Relaxed crystal structures

CaMg4O5 (I4/m), relaxed in r2SCAN:
{"group": "I4/m", "cell": {"a": 6.84, "c": 4.392}, "sites": [["Ca", "2a", 0, 0, 0], ["Mg", "8h", 0.1972, 0.3992, 0], ["O", "2b", 0, 0, 0.5], ["O", "8h", 0.3148, 0.1103, 0]]}

SrCa3O4 (Pm-3m), relaxed in HSEsol:
{"group": "Pm-3m", "cell": {"a": 4.855}, "sites": [["Sr", "1a", 0, 0, 0], ["Ca", "3c", 0, 0.5, 0.5], ["O", "1b", 0.5, 0.5, 0.5], ["O", "3d", 0.5, 0, 0]]}

Ca7CdO8 (Fm-3m), relaxed in r2SCAN:
{"group": "Fm-3m", "cell": {"a": 9.562}, "sites": [["Cd", "4a", 0, 0, 0], ["Ca", "4b", 0.5, 0.5, 0.5], ["Ca", "24d", 0, 0.25, 0.25], ["O", "8c", 0.25, 0.25, 0.25], ["O", "24e", 0.252, 0, 0]]}

Ca4CdO5 (I4/m), relaxed in HSEsol:
{"group": "I4/m", "cell": {"a": 7.47, "c": 4.735}, "sites": [["Cd", "2a", 0, 0, 0], ["Ca", "8h", 0.2015, 0.3985, 0], ["O", "2b", 0, 0, 0.5], ["O", "8h", 0.3015, 0.1004, 0]]}

Ca7CdO8 (P4/mmm), relaxed in r2SCAN:
{"group": "P4/mmm", "cell": {"a": 4.784, "c": 9.553}, "sites": [["Cd", "1a", 0, 0, 0], ["Ca", "1c", 0.5, 0.5, 0], ["Ca", "4i", 0, 0.5, 0.2478], ["Ca", "1b", 0, 0, 0.5], ["Ca", "1d", 0.5, 0.5, 0.5], ["O", "2f", 0, 0.5, 0], ["O", "2g", 0, 0, 0.2507], ["O", "2h", 0.5, 0.5, 0.249], ["O", "2e", 0, 0.5, 0.5]]}

Ca7ZnO8 (P4/mmm), relaxed in HSEsol:
{"group": "P4/mmm", "cell": {"a": 4.711, "c": 9.335}, "sites": [["Zn", "1a", 0, 0, 0], ["Ca", "1c", 0.5, 0.5, 0], ["Ca", "4i", 0, 0.5, 0.2427], ["Ca", "1b", 0, 0, 0.5], ["Ca", "1d", 0.5, 0.5, 0.5], ["O", "2f", 0, 0.5, 0], ["O", "2g", 0, 0, 0.2317], ["O", "2h", 0.5, 0.5, 0.2501], ["O", "2e", 0, 0.5, 0.5]]}

Ca11CdO12 (P4/mmm), relaxed in r2SCAN:
{"group": "P4/mmm", "cell": {"a": 4.788, "c": 14.346}, "sites": [["Cd", "1a", 0, 0, 0], ["Ca", "1c", 0.5, 0.5, 0], ["Ca", "4i", 0, 0.5, 0.1649], ["Ca", "2g", 0, 0, 0.333], ["Ca", "2h", 0.5, 0.5, 0.3327], ["Ca", "2e", 0, 0.5, 0.5], ["O", "2f", 0, 0.5, 0], ["O", "2g", 0, 0, 0.1667], ["O", "2h", 0.5, 0.5, 0.1658], ["O", "4i", 0, 0.5, 0.3327], ["O", "1b", 0, 0, 0.5], ["O", "1d", 0.5, 0.5, 0.5]]}

Ca9CdO10 (Cmmm), relaxed in r2SCAN:
{"group": "Cmmm", "cell": {"a": 23.9, "b": 4.786, "c": 4.786}, "sites": [["Cd", "2a", 0, 0, 0], ["Ca", "2c", 0.5, 0, 0.5], ["Ca", "4h", 0.099, 0, 0.5], ["Ca", "4g", 0.401, 0, 0], ["Ca", "4g", 0.2, 0, 0], ["Ca", "4h", 0.3003, 0, 0.5], ["O", "2b", 0.5, 0, 0], ["O", "2d", 0, 0, 0.5], ["O", "4g", 0.1001, 0, 0], ["O", "4h", 0.4005, 0, 0.5], ["O", "4h", 0.1998, 0, 0.5], ["O", "4g", 0.3002, 0, 0]]}

Ca9CdO10 (C2/m), relaxed in r2SCAN:
{"group": "C2/m", "cell": {"a": 5.859, "b": 16.91, "c": 5.859, "beta": 109.48}, "sites": [["Cd", "2a", 0, 0, 0], ["Ca", "4g", 0, 0.199, 0], ["Ca", "4g", 0, 0.4006, 0], ["Ca", "2d", 0, 0.5, 0.5], ["Ca", "4h", 0, 0.2994, 0.5], ["Ca", "4h", 0, 0.0992, 0.5], ["O", "4i", 0.2523, 0, 0.7478], ["O", "8j", 0.2499, 0.1998, 0.75], ["O", "8j", 0.2481, 0.3994, 0.748]]}

Ca9CdO10 (C2/m), relaxed in r2SCAN:
{"group": "C2/m", "cell": {"a": 17.556, "b": 3.387, "c": 9.568, "beta": 105.81}, "sites": [["Cd", "2a", 0, 0, 0], ["Ca", "2c", 0, 0, 0.5], ["Ca", "4i", 0.1999, 0, 0.1001], ["Ca", "4i", 0.1997, 0, 0.5997], ["Ca", "4i", 0.4008, 0, 0.1982], ["Ca", "4i", 0.4008, 0, 0.7026], ["O", "4i", -0.0001, 0, 0.2514], ["O", "4i", 0.1997, 0, 0.3492], ["O", "4i", 0.2, 0, 0.8506], ["O", "4i", 0.4002, 0, 0.45], ["O", "4i", 0.3994, 0, 0.9497]]}
